Relaxed point defects in Li4TaNb3O12 (R3)

Each is one defect in a periodic cell, named by the atoms that it adds and removes. Nearby atoms may have rearranged, and its site needn't be the most stable one. Unless it was free, the lattice is the bulk crystal's, which may come from another functional.

Zr in place of one Nb atom (Li16Nb11O48Ta4Zr, charge +1), loosely relaxed in r2SCAN:
80
Lattice="-10.2736 0 0 -5.1368 -8.8972 0 -5.1368 -2.9657 9.2416" pbc="T T T"
Li -5.163 -8.894 0.047
Li -2.673 -4.444 0.016
Ta -10.194 -6.018 0.611
Ta -7.736 -1.453 0.637
Ta -5.152 -5.927 0.695
Ta -2.589 -1.482 0.696
O -11.84 -9.043 1.534
O -9.335 -4.599 1.537
O -7.108 -3.03 1.483
O -6.728 -9.046 1.58
O -14.77 -7.48 1.56
O -9.55 -7.503 1.569
O -11.907 -5.858 1.564
O -6.823 -5.743 1.558
O -4.152 -4.594 1.626
O -4.228 -1.356 1.62
O -9.384 -1.289 1.561
O -12.236 -3.033 1.658
Li -5.257 -2.992 2.162
Li -12.888 -7.508 2.275
Li -7.651 -7.403 2.306
Li -10.273 -2.956 2.305
Nb -12.687 -4.652 2.875
Nb -15.424 -8.914 2.988
Nb -10.235 -8.859 2.979
Nb -7.745 -4.433 2.956
O -13.483 -6.117 3.789
O -6.084 -4.22 3.823
O -5.871 -1.513 3.805
O -13.761 -8.732 3.893
O -8.583 -8.711 3.918
O -11.234 -7.563 3.91
O -6.123 -7.518 3.866
O -8.386 -5.98 3.88
O -11.135 -4.322 3.89
O -8.728 -3.063 3.856
O -10.988 -1.548 3.882
O -13.754 -3.443 4.282
Li -5.091 -5.854 4.471
Li -12.962 -10.34 4.569
Li -17.925 -10.32 4.745
Li -10.233 -5.947 4.656
Nb -12.845 -7.418 5.309
Nb -7.655 -7.364 5.286
Nb -10.266 -2.955 5.307
Zr -5.313 -2.773 5.256
O -14.147 -4.259 5.499
O -6.593 -5.947 6.148
O -14.426 -10.488 6.191
O -9.25 -10.373 6.225
O -12.176 -8.975 6.185
O -17.261 -8.879 6.21
O -14.512 -7.159 6.226
O -9.309 -7.184 6.216
O -11.816 -6.09 6.196
O -9.602 -4.495 6.217
O -11.908 -2.721 6.223
O -6.959 -2.838 6.315
Li -15.399 -8.962 6.858
Li -10.266 -8.832 6.927
Li -7.737 -4.479 6.94
Li -12.724 -4.421 6.869
Nb -18.052 -10.35 7.603
Nb -12.842 -10.429 7.629
Nb -10.267 -5.926 7.621
Nb -15.509 -6.051 7.685
O -13.789 -5.662 8.401
O -16.318 -10.157 8.501
O -11.197 -10.177 8.535
O -13.889 -8.983 8.474
O -10.928 -7.473 8.518
O -8.589 -5.727 8.526
O -11.301 -4.58 8.492
O -6.145 -4.582 8.513
O -13.548 -3.011 8.496
O -8.716 -8.997 8.569
O -16.203 -7.475 8.609
O -8.422 -3.01 8.607
Li -12.841 -7.38 9.219
Li -10.342 -2.988 9.218

Zr in place of one Nb atom (Li16Nb11O48Ta4Zr, charge +3), loosely relaxed in r2SCAN:
80
Lattice="-10.2736 0 0 -5.1368 -8.8972 0 -5.1368 -2.9657 9.2416" pbc="T T T"
Li -10.279 -0.016 0.009
Ta -10.167 -6.041 0.598
Ta -5.153 -5.94 0.692
Ta -7.725 -1.498 0.659
Ta -2.635 -1.402 0.651
O -11.805 -9.079 1.532
O -7.099 -3.065 1.509
O -6.711 -9.03 1.567
O -14.742 -7.456 1.577
O -9.56 -7.517 1.599
O -11.921 -5.923 1.636
O -6.809 -5.759 1.583
O -9.34 -4.625 1.57
O -4.081 -4.604 1.579
O -12.106 -2.985 1.599
O -9.343 -1.262 1.618
O -4.184 -1.378 1.712
Li -5.219 -3.039 2.065
Li -12.876 -7.615 2.173
Li -7.661 -7.403 2.327
Li -10.147 -2.904 2.336
Nb -12.556 -4.479 2.644
Nb -15.458 -8.891 2.971
Nb -10.29 -8.814 3
Nb -7.752 -4.471 2.968
O -6.052 -4.273 3.849
O -13.79 -8.481 3.896
O -6.223 -7.552 3.855
O -11.333 -7.492 3.89
O -8.405 -5.987 3.911
O -11.152 -4.28 3.881
O -8.708 -3.079 3.863
O -10.921 -1.524 3.902
O -5.986 -1.452 3.873
O -8.665 -8.735 3.976
O -3.437 -3.223 4.056
O -13.724 -5.549 4.188
Li -13.05 -10.276 4.479
Li -5.349 -5.983 4.46
Li -17.908 -10.335 4.738
Li -10.274 -5.922 4.653
O -13.772 -4.344 5.046
Zr -5.368 -2.779 5.146
Nb -7.705 -7.404 5.321
Nb -10.235 -2.976 5.325
Nb -12.826 -7.451 5.398
O -9.243 -10.555 6.229
O -14.376 -10.475 6.167
O -17.295 -8.918 6.223
O -11.821 -6.049 6.207
O -6.592 -6.004 6.166
O -9.577 -4.51 6.223
O -11.882 -2.752 6.236
O -12.138 -8.948 6.256
O -14.501 -7.153 6.281
O -9.349 -7.222 6.252
O -6.908 -2.852 6.347
Li -15.421 -8.996 6.83
Li -7.707 -4.524 6.9
Li -10.213 -8.915 6.957
Li -12.62 -4.426 6.989
Nb -12.829 -10.452 7.62
Nb -18.047 -10.404 7.61
Nb -10.275 -5.948 7.632
Nb -15.526 -6.081 7.74
O -16.327 -10.174 8.528
O -13.885 -9.008 8.498
O -8.758 -9.046 8.518
O -13.805 -5.688 8.453
O -11.301 -4.597 8.507
O -6.156 -4.582 8.499
O -13.528 -3.061 8.509
O -11.211 -10.185 8.557
O -10.933 -7.47 8.552
O -8.596 -5.717 8.551
O -8.469 -3.001 8.63
O -16.236 -7.505 8.664
Li -7.875 -7.444 9.047
Li -12.831 -7.402 9.231
Li -10.403 -2.987 9.21

Zr in place of one Nb atom (Li16Nb11O48Ta4Zr, charge +2, atomic moments summing to 0.9 μB), loosely relaxed in r2SCAN:
80
Lattice="-10.2736 0 0 -5.1368 -8.8972 0 -5.1368 -2.9657 9.2416" pbc="T T T"
Li -0.032 -0.012 0.031
Ta -10.154 -6.015 0.59
Ta -7.737 -1.465 0.642
Ta -5.147 -5.941 0.697
Ta -2.602 -1.499 0.712
O -11.838 -9.047 1.526
O -7.105 -3.039 1.502
O -6.728 -9.055 1.579
O -14.769 -7.483 1.57
O -9.545 -7.502 1.568
O -11.901 -5.913 1.561
O -6.808 -5.745 1.584
O -9.328 -4.615 1.568
O -4.131 -4.605 1.621
O -12.221 -3.055 1.64
O -9.379 -1.299 1.576
O -4.222 -1.373 1.67
Li -5.234 -3.021 2.101
Li -12.905 -7.564 2.285
Li -7.648 -7.414 2.311
Li -10.268 -2.955 2.304
Nb -12.641 -4.708 2.809
Nb -15.442 -8.928 2.98
Nb -10.249 -8.823 2.961
Nb -7.728 -4.438 2.973
O -13.546 -6.03 3.849
O -5.966 -1.451 3.826
O -13.779 -8.678 3.893
O -8.627 -8.712 3.938
O -6.172 -7.551 3.862
O -11.27 -7.527 3.887
O -8.381 -5.972 3.9
O -11.157 -4.312 3.896
O -6.034 -4.23 3.861
O -8.71 -3.074 3.878
O -10.973 -1.559 3.893
O -3.453 -3.255 4.152
Li -5.172 -5.96 4.355
Li -13.019 -10.295 4.553
Li -17.906 -10.265 4.74
Li -10.245 -5.95 4.669
Zr -5.391 -2.704 5.209
Nb -12.847 -7.417 5.322
Nb -7.672 -7.367 5.306
O -13.889 -4.013 5.297
Nb -10.256 -2.969 5.317
O -14.423 -10.489 6.2
O -9.253 -10.44 6.231
O -12.18 -8.97 6.194
O -17.281 -8.893 6.216
O -9.333 -7.203 6.226
O -14.516 -7.126 6.229
O -11.821 -6.078 6.203
O -6.601 -5.965 6.169
O -9.597 -4.508 6.219
O -11.901 -2.741 6.243
O -6.958 -2.845 6.337
Li -15.408 -8.962 6.836
Li -10.27 -8.859 6.941
Li -7.734 -4.497 6.954
Li -12.633 -4.446 6.955
Nb -18.041 -10.363 7.618
Nb -12.845 -10.447 7.642
Nb -10.265 -5.944 7.627
Nb -15.521 -6.067 7.714
O -13.789 -5.664 8.406
O -16.308 -10.166 8.502
O -11.199 -10.179 8.542
O -13.873 -8.977 8.483
O -10.931 -7.48 8.533
O -8.593 -5.724 8.534
O -11.297 -4.597 8.505
O -6.151 -4.591 8.521
O -13.546 -3.029 8.497
O -8.72 -9.01 8.564
O -16.204 -7.496 8.633
O -8.431 -3.01 8.626
Li -12.822 -7.376 9.217
Li -7.824 -7.404 9.215
Li -10.355 -2.993 9.201

Zr in place of one Nb atom (Li44Nb32O132Ta11Zr, charge -1), loosely relaxed in r2SCAN:
220
Lattice="10.2736 -8.8972 0 -10.2736 -2.9657 9.2416 -2.5684 -10.38 -9.2416" pbc="T T T"
Li -2.568 -10.379 -9.231
Ta 0 -11.861 -8.587
O 6.125 -19.415 -7.688
O 6.042 -16.122 -7.693
O 3.552 -14.955 -7.701
O 0.667 -13.393 -7.691
O -1.659 -11.681 -7.695
O -1.892 -8.949 -7.7
Li 5.127 -17.789 -6.978
Li 2.564 -13.34 -6.969
Nb -0.01 -14.831 -6.272
Nb 5.133 -14.815 -6.273
Nb -2.565 -10.377 -6.265
O 4.236 -19.135 -5.402
O 1.566 -17.921 -5.37
O -0.688 -16.372 -5.374
O 4.422 -16.337 -5.403
O 1.664 -14.647 -5.368
O 6.809 -14.636 -5.371
O -0.994 -13.475 -5.371
O 4.139 -13.458 -5.371
O -3.242 -11.924 -5.369
O 1.884 -11.917 -5.37
O -0.887 -10.204 -5.37
O -3.521 -9.003 -5.395
O 1.578 -9.024 -5.366
O -0.682 -7.469 -5.358
Li 5.14 -11.861 -4.652
Li 2.557 -16.317 -4.642
Li -5.114 -11.854 -4.637
Li -0.001 -11.867 -4.65
Li -2.571 -7.395 -4.626
Zr -5.141 -8.89 -3.972
Nb 0 -17.782 -3.946
Nb -2.579 -13.351 -3.944
Nb 2.568 -13.353 -3.948
Nb 7.711 -13.351 -3.947
Nb -0.008 -8.899 -3.944
O 0.67 -19.331 -3.051
O -1.684 -17.618 -3.059
O -4.151 -16.434 -3.05
O -1.884 -14.892 -3.056
O 0.894 -13.161 -3.053
O 3.56 -11.984 -3.054
O 8.699 -11.978 -3.056
O 0.682 -10.439 -3.052
O 3.465 -8.719 -3.054
O 0.995 -7.541 -3.054
O 3.368 -17.59 -3.021
O 0.959 -16.417 -3.046
O 3.253 -14.868 -3.035
O -4.244 -13.199 -3.047
O 6.035 -13.159 -3.05
O -6.74 -11.987 -3.027
O -1.577 -11.994 -3.05
O -4.437 -10.526 -3.025
O 5.817 -10.437 -3.05
O -1.665 -8.729 -3.035
O -4.082 -7.468 -3.018
O -1.861 -5.969 -3.046
Li -2.584 -10.39 -2.36
Li -5.148 -14.827 -2.339
Li -0.001 -14.819 -2.338
Li 5.148 -14.825 -2.346
Li -7.718 -10.361 -2.344
Li 2.567 -10.381 -2.35
Li 7.703 -10.379 -2.348
Li 0.002 -5.936 -2.337
Nb 0.002 -20.756 -1.634
Nb 2.59 -16.353 -1.646
Nb -2.566 -16.311 -1.634
Nb -0.006 -11.863 -1.633
Nb 5.133 -11.868 -1.633
Nb -5.114 -11.819 -1.645
Nb -2.619 -7.413 -1.644
Nb 2.564 -7.416 -1.634
Nb -0.004 -2.963 -1.634
O -1.006 -19.406 -0.737
O -3.238 -17.862 -0.74
O 1.883 -17.856 -0.704
O -6.035 -16.122 -0.744
O -0.901 -16.127 -0.731
O -8.708 -14.956 -0.74
O -3.565 -14.963 -0.734
O 1.549 -14.971 -0.744
O -10.944 -13.408 -0.741
O -5.791 -13.413 -0.75
O -0.674 -13.406 -0.737
O 4.466 -13.407 -0.728
O -8.605 -11.668 -0.729
O -3.458 -11.681 -0.705
O 1.671 -11.673 -0.74
O 6.809 -11.668 -0.738
O -6.139 -10.508 -0.711
O -1.004 -10.511 -0.729
O 4.129 -10.511 -0.74
O 9.266 -10.507 -0.737
O -3.242 -8.955 -0.714
O 1.894 -8.962 -0.739
O 7.032 -8.959 -0.737
O -6.035 -7.222 -0.714
O -0.9 -7.2 -0.747
O 4.241 -7.221 -0.743
O 1.568 -6.061 -0.739
O -3.566 -6.047 -0.7
O -0.671 -4.498 -0.729
O 1.675 -2.77 -0.742
Li -5.136 -17.788 0.009
Li -0.004 -17.796 0.022
Li 2.56 -13.359 0.002
Li -7.69 -13.34 0.001
Li -2.563 -13.349 0.02
Li -5.139 -8.895 0.032
Li -0.012 -8.882 0.001
Li 5.131 -8.896 0.009
Li -2.57 -4.44 0.022
Li 2.563 -4.447 0.01
Ta -5.143 -14.806 0.64
Ta 0.02 -14.835 0.645
Ta -0.018 -5.946 0.644
Ta -2.571 -19.277 0.658
Ta -7.709 -10.379 0.666
Ta -2.568 -10.381 0.663
Ta 2.562 -10.384 0.654
Ta 7.699 -10.377 0.66
Ta -5.138 -5.928 0.666
Ta 5.135 -5.927 0.656
O -4.477 -16.35 1.541
O -6.801 -14.639 1.55
O 6.032 -10.2 1.543
O 3.55 -9.037 1.547
O 5.798 -7.462 1.548
O 0.987 -4.595 1.548
O -1.582 -17.935 1.558
O 0.668 -16.363 1.563
O -1.652 -14.638 1.551
O 3.472 -14.643 1.562
O -9.285 -13.483 1.553
O -4.145 -13.482 1.558
O 0.991 -13.484 1.554
O -7.037 -11.91 1.56
O -1.893 -11.905 1.566
O 3.234 -11.911 1.554
O -9.37 -10.202 1.57
O -4.227 -10.193 1.566
O 0.904 -10.196 1.555
O -6.72 -9.037 1.568
O -1.58 -9.033 1.559
O -4.471 -7.457 1.567
O 0.665 -7.464 1.552
O -1.665 -5.743 1.562
O 3.475 -5.748 1.55
O -4.155 -4.58 1.572
O -1.905 -3.01 1.558
Li -2.574 -16.304 2.265
Li -10.275 -11.865 2.279
Li -5.137 -11.863 2.275
Li 0.001 -11.864 2.276
Li 5.129 -11.859 2.28
Li -7.709 -7.413 2.277
Li -2.571 -7.412 2.276
Li 2.564 -7.415 2.272
Li -0.001 -2.968 2.27
Nb -2.563 -13.353 2.969
Nb -7.708 -13.348 2.975
Nb 2.568 -13.345 2.976
Nb -10.277 -8.899 2.979
Nb -5.138 -8.897 2.981
Nb 0 -8.896 2.974
Nb 5.133 -8.9 2.975
Nb -2.572 -4.444 2.981
O -0.992 -16.432 3.874
O -3.246 -14.883 3.873
O -6.032 -13.167 3.872
O -0.891 -13.165 3.874
O -3.557 -11.992 3.876
O 1.575 -11.984 3.875
O -5.819 -10.435 3.877
O -0.682 -10.435 3.875
O 4.447 -10.44 3.872
O -8.603 -8.718 3.876
O -3.465 -8.719 3.877
O 1.668 -8.718 3.872
O -6.129 -7.538 3.88
O -0.996 -7.539 3.874
O -8.388 -5.987 3.875
O -3.253 -5.985 3.877
O -6.037 -4.269 3.873
O -0.895 -4.272 3.872
O -3.56 -3.087 3.886
Li 0 -14.826 4.591
Li -7.708 -10.381 4.592
Li -2.569 -10.381 4.59
Li 2.565 -10.375 4.593
Li -5.14 -5.926 4.593
Li -0.002 -5.931 4.59
Nb -5.135 -11.868 5.289
Nb -0.001 -11.862 5.289
Nb -7.71 -7.414 5.293
Nb -2.569 -7.411 5.293
Nb -5.136 -2.955 5.299
O 0.681 -13.4 6.188
O -1.677 -11.682 6.188
O -4.146 -10.504 6.188
O 0.987 -10.504 6.192
O -7.027 -8.954 6.187
O -1.89 -8.955 6.188
O -9.382 -7.235 6.192
O -4.246 -7.236 6.187
O -6.718 -6.055 6.189
O -4.465 -4.507 6.185
O -6.819 -2.786 6.188
Li -5.141 -8.897 6.893
Li -0.003 -8.896 6.894
Li -7.708 -4.446 6.893
Nb -2.57 -10.379 7.607
Nb -5.137 -5.93 7.607
O -0.897 -10.188 8.503
O -3.573 -9.026 8.502
O -5.812 -7.479 8.499

Hf in place of one Ta atom (HfLi16Nb12O48Ta3, charge +1), loosely relaxed in r2SCAN:
80
Lattice="-10.2736 0 0 -5.1368 -8.8972 0 -5.1368 -2.9657 9.2416" pbc="T T T"
Li -15.374 -8.91 0.065
Li -7.655 -4.395 0.141
Hf -10.434 -5.737 0.624
Ta -5.136 -5.927 0.674
Ta -2.576 -1.485 0.678
Ta -7.661 -1.437 0.657
O -9.039 -7.23 0.891
O -11.745 -8.943 1.514
O -6.683 -9.068 1.562
O -14.748 -7.453 1.583
O -6.765 -5.687 1.592
O -4.155 -4.575 1.56
O -9.267 -4.454 1.591
O -12.19 -3.039 1.552
O -7.001 -2.947 1.579
O -9.305 -1.253 1.583
O -4.231 -1.23 1.586
O -12.063 -5.804 1.677
Li -5.134 -3.043 2.229
Li -12.871 -7.445 2.313
Li -7.59 -7.39 2.255
Li -10.276 -2.901 2.307
Nb -10.369 -9.02 3.048
Nb -15.403 -8.894 2.985
Nb -12.833 -4.497 2.979
Nb -7.778 -4.414 2.965
O -8.652 -8.648 3.77
O -3.598 -3.045 3.846
O -13.724 -8.706 3.889
O -11.264 -7.541 3.862
O -6.15 -7.544 3.862
O -8.418 -5.968 3.863
O -11.202 -4.259 3.903
O -6.048 -4.232 3.873
O -8.705 -3.063 3.937
O -10.939 -1.535 3.887
O -13.568 -5.963 3.963
O -5.934 -1.531 3.98
Li -5.206 -5.95 4.547
Li -12.938 -10.373 4.606
Li -7.698 -10.33 4.557
Li -10.299 -5.93 4.626
Nb -5.037 -3.056 5.235
Nb -12.864 -7.407 5.316
Nb -7.735 -7.383 5.266
Nb -10.29 -2.958 5.329
O -17.376 -8.972 6.116
O -9.341 -10.516 6.174
O -14.509 -7.29 6.248
O -9.397 -7.224 6.191
O -11.858 -6.068 6.202
O -6.696 -6.066 6.166
O -14.669 -4.549 6.202
O -9.621 -4.519 6.191
O -6.782 -2.895 6.203
O -11.974 -2.781 6.19
O -14.424 -10.508 6.265
O -12.227 -8.972 6.288
Li -15.532 -8.92 6.799
Li -10.278 -8.886 6.917
Li -7.746 -4.531 6.891
Li -12.784 -4.441 6.929
Nb -12.683 -10.587 7.498
Nb -18.018 -10.361 7.598
Nb -15.373 -5.894 7.613
Nb -10.284 -5.949 7.622
O -16.129 -7.457 8.43
O -8.34 -3.158 8.429
O -11.138 -10.233 8.526
O -16.36 -10.142 8.463
O -8.741 -8.998 8.493
O -10.977 -7.486 8.513
O -8.621 -5.758 8.524
O -13.718 -5.733 8.547
O -11.274 -4.56 8.492
O -6.114 -4.604 8.541
O -13.516 -3.024 8.51
O -13.773 -9.391 8.91
Li -15.366 -11.79 9.127
Li -7.827 -7.375 9.234

Hf in place of one Ta atom (HfLi16Nb12O48Ta3, charge +3), loosely relaxed in r2SCAN:
80
Lattice="-10.2736 0 0 -5.1368 -8.8972 0 -5.1368 -2.9657 9.2416" pbc="T T T"
Li -12.756 -4.349 0.014
Li -5.136 -0.098 0.044
Li -15.435 -8.901 0.09
Ta -5.002 -5.863 0.52
Hf -10.447 -6.136 0.573
O -8.131 -5.236 0.551
Ta -7.759 -1.521 0.716
Ta -2.608 -1.457 0.704
O -7.073 -5.821 1.405
O -11.897 -9.079 1.618
O -6.761 -9.044 1.641
O -9.61 -7.541 1.643
O -14.871 -7.398 1.583
O -12.045 -5.766 1.636
O -4.258 -4.57 1.637
O -12.222 -3.026 1.581
O -9.417 -1.272 1.601
O -4.262 -1.32 1.595
O -7.199 -3.094 1.655
Li -12.906 -7.454 2.305
Li -5.126 -2.92 2.258
Li -7.818 -7.491 2.373
Li -10.501 -2.697 2.43
Nb -10.293 -8.878 2.989
Nb -15.447 -8.812 2.988
Nb -12.797 -4.497 2.973
Nb -7.598 -4.352 3.171
O -8.431 -5.928 3.805
O -13.767 -8.677 3.872
O -8.627 -8.704 3.934
O -11.285 -7.548 3.94
O -6.171 -7.484 3.906
O -5.955 -4.355 3.948
O -11.143 -4.229 3.862
O -3.532 -3.062 3.922
O -5.821 -1.593 3.896
O -10.93 -1.503 3.938
O -13.549 -5.952 3.954
O -8.682 -3.062 3.98
Li -12.819 -10.299 4.498
Li -7.663 -10.315 4.488
Li -10.261 -5.917 4.607
Li -15.391 -5.963 4.719
Nb -4.969 -2.925 5.243
Nb -12.866 -7.397 5.272
Nb -7.733 -7.416 5.313
Nb -10.3 -2.896 5.351
O -12.244 -8.968 6.238
O -17.329 -8.925 6.235
O -9.4 -7.169 6.18
O -6.712 -6.059 6.233
O -14.743 -4.472 6.226
O -9.651 -4.484 6.225
O -6.788 -2.875 6.181
O -12.009 -2.792 6.219
O -14.457 -10.488 6.32
O -9.319 -10.43 6.27
O -14.493 -7.227 6.285
O -11.91 -6.12 6.325
Li -15.457 -8.848 6.731
Li -10.339 -8.788 6.761
Li -12.88 -4.502 6.933
Li -7.73 -4.52 6.918
Nb -12.661 -10.607 7.471
Nb -18.019 -10.442 7.588
Nb -15.47 -5.879 7.647
Nb -10.235 -5.864 7.624
Li -12.768 -7.25 8.097
O -16.296 -10.295 8.476
O -11.148 -10.204 8.508
O -10.918 -7.502 8.467
O -13.755 -5.656 8.496
O -8.581 -5.742 8.529
O -8.395 -3.047 8.524
O -8.629 -8.983 8.59
O -15.987 -7.433 8.645
O -11.297 -4.627 8.604
O -6.165 -4.544 8.565
O -13.533 -2.988 8.588
O -13.711 -9.054 8.664

Hf in place of one Ta atom (HfLi16Nb12O48Ta3, atomic moments summing to 0.8 μB), loosely relaxed in r2SCAN:
80
Lattice="-10.2736 0 0 -5.1368 -8.8972 0 -5.1368 -2.9657 9.2416" pbc="T T T"
Li -2.563 -4.435 0.003
Li -10.279 -0.004 0.012
Li -5.119 -0.004 0.015
Hf -10.254 -5.947 0.6
Ta -5.132 -5.939 0.651
Ta -7.716 -1.47 0.651
Ta -2.569 -1.483 0.669
O -11.862 -9.039 1.568
O -6.714 -9.036 1.57
O -14.74 -7.465 1.563
O -9.574 -7.543 1.575
O -11.993 -5.743 1.595
O -6.781 -5.746 1.578
O -4.148 -4.586 1.559
O -9.235 -4.518 1.589
O -12.165 -3.015 1.563
O -7.04 -3.01 1.554
O -9.367 -1.294 1.565
O -4.224 -1.329 1.564
Li -12.849 -7.42 2.288
Li -7.7 -7.425 2.286
Li -5.142 -2.96 2.295
Li -10.273 -2.944 2.267
Nb -15.411 -8.893 2.98
Nb -10.236 -8.851 2.955
Nb -12.824 -4.47 2.979
Nb -7.731 -4.444 2.992
O -5.798 -1.55 3.847
O -13.74 -8.715 3.88
O -8.588 -8.725 3.902
O -11.262 -7.545 3.892
O -6.128 -7.538 3.885
O -13.53 -5.984 3.901
O -8.399 -5.989 3.882
O -11.168 -4.276 3.887
O -6.035 -4.261 3.862
O -8.686 -3.079 3.915
O -3.566 -3.09 3.866
O -10.949 -1.544 3.879
Li -10.276 -5.936 4.629
Li -5.142 -5.912 4.595
Li -7.674 -1.471 4.584
Li -2.574 -1.494 4.587
Nb -12.845 -7.414 5.302
Nb -7.701 -7.414 5.302
Nb -10.275 -2.953 5.308
Nb -5.143 -2.953 5.268
O -14.43 -10.498 6.211
O -9.278 -10.5 6.182
O -17.295 -8.952 6.2
O -12.156 -8.967 6.175
O -14.513 -7.237 6.201
O -9.373 -7.23 6.203
O -11.844 -6.062 6.202
O -6.715 -6.042 6.181
O -14.743 -4.505 6.172
O -9.601 -4.504 6.198
O -11.961 -2.794 6.183
O -6.812 -2.776 6.182
Li -15.417 -8.883 6.889
Li -10.274 -8.897 6.878
Li -12.86 -4.455 6.88
Li -7.705 -4.435 6.892
Nb -17.99 -10.386 7.602
Nb -12.829 -10.384 7.61
Nb -15.418 -5.916 7.605
Nb -10.269 -5.926 7.617
O -16.31 -10.236 8.474
O -11.158 -10.195 8.514
O -13.791 -9.001 8.479
O -8.707 -9.027 8.512
O -16.113 -7.456 8.472
O -10.939 -7.48 8.51
O -13.737 -5.732 8.503
O -8.598 -5.739 8.512
O -11.277 -4.58 8.517
O -6.14 -4.57 8.513
O -13.527 -3.031 8.505
O -8.37 -3.033 8.504
Li -12.824 -7.393 9.233

Hf in place of one Ta atom (HfLi16Nb12O48Ta3, charge +2, atomic moments summing to 0.9 μB), loosely relaxed in r2SCAN:
80
Lattice="-10.2736 0 0 -5.1368 -8.8972 0 -5.1368 -2.9657 9.2416" pbc="T T T"
Li -15.38 -8.905 0.076
Li -7.623 -4.314 0.155
Hf -10.517 -5.659 0.591
Ta -5.139 -5.938 0.679
Ta -2.573 -1.473 0.677
Ta -7.677 -1.435 0.667
O -8.861 -7.041 0.763
O -11.754 -8.958 1.536
O -6.687 -9.058 1.572
O -14.749 -7.463 1.583
O -6.771 -5.708 1.6
O -4.164 -4.575 1.565
O -9.265 -4.503 1.59
O -12.2 -3.032 1.551
O -7.019 -2.958 1.58
O -9.322 -1.266 1.592
O -4.237 -1.185 1.575
O -12.083 -5.804 1.69
Li -5.143 -3.034 2.198
Li -12.871 -7.458 2.323
Li -10.28 -2.917 2.32
Li -7.506 -7.42 2.36
Nb -15.397 -8.905 2.991
Nb -12.842 -4.512 2.989
Nb -7.764 -4.426 2.984
Nb -10.38 -9.034 3.077
O -8.649 -8.648 3.773
O -3.582 -3.026 3.844
O -13.721 -8.698 3.892
O -6.149 -7.559 3.877
O -11.266 -7.545 3.867
O -8.417 -5.988 3.863
O -11.205 -4.255 3.904
O -6.035 -4.246 3.864
O -8.71 -3.075 3.934
O -10.935 -1.538 3.903
O -13.574 -5.962 3.98
O -5.935 -1.555 3.999
Li -5.213 -5.959 4.541
Li -7.814 -1.472 4.55
Li -7.675 -10.315 4.551
Li -10.305 -5.936 4.613
Nb -4.982 -3.051 5.206
Nb -12.871 -7.423 5.334
Nb -7.74 -7.388 5.277
Nb -10.287 -2.971 5.331
O -17.378 -8.981 6.135
O -9.339 -10.535 6.207
O -9.398 -7.236 6.204
O -11.858 -6.074 6.2
O -6.696 -6.065 6.157
O -14.662 -4.548 6.197
O -9.624 -4.526 6.194
O -6.771 -2.963 6.184
O -11.959 -2.781 6.214
O -14.403 -10.518 6.272
O -12.211 -8.99 6.272
O -14.503 -7.304 6.288
Li -15.517 -8.933 6.728
Li -10.274 -8.889 6.923
Li -7.766 -4.582 6.906
Li -12.778 -4.448 6.932
Nb -12.632 -10.654 7.416
Nb -17.996 -10.361 7.615
Nb -10.298 -5.962 7.614
Nb -15.38 -5.856 7.593
O -16.208 -7.4 8.437
O -16.317 -10.15 8.51
O -11.157 -10.226 8.523
O -8.727 -9.01 8.511
O -10.973 -7.494 8.521
O -8.636 -5.721 8.521
O -11.309 -4.587 8.492
O -6.131 -4.57 8.525
O -8.374 -3.102 8.461
O -13.508 -3.016 8.527
O -13.75 -5.732 8.559
O -13.769 -9.298 8.855
Li -10.29 -3.003 9.049
Li -7.881 -7.333 9.224
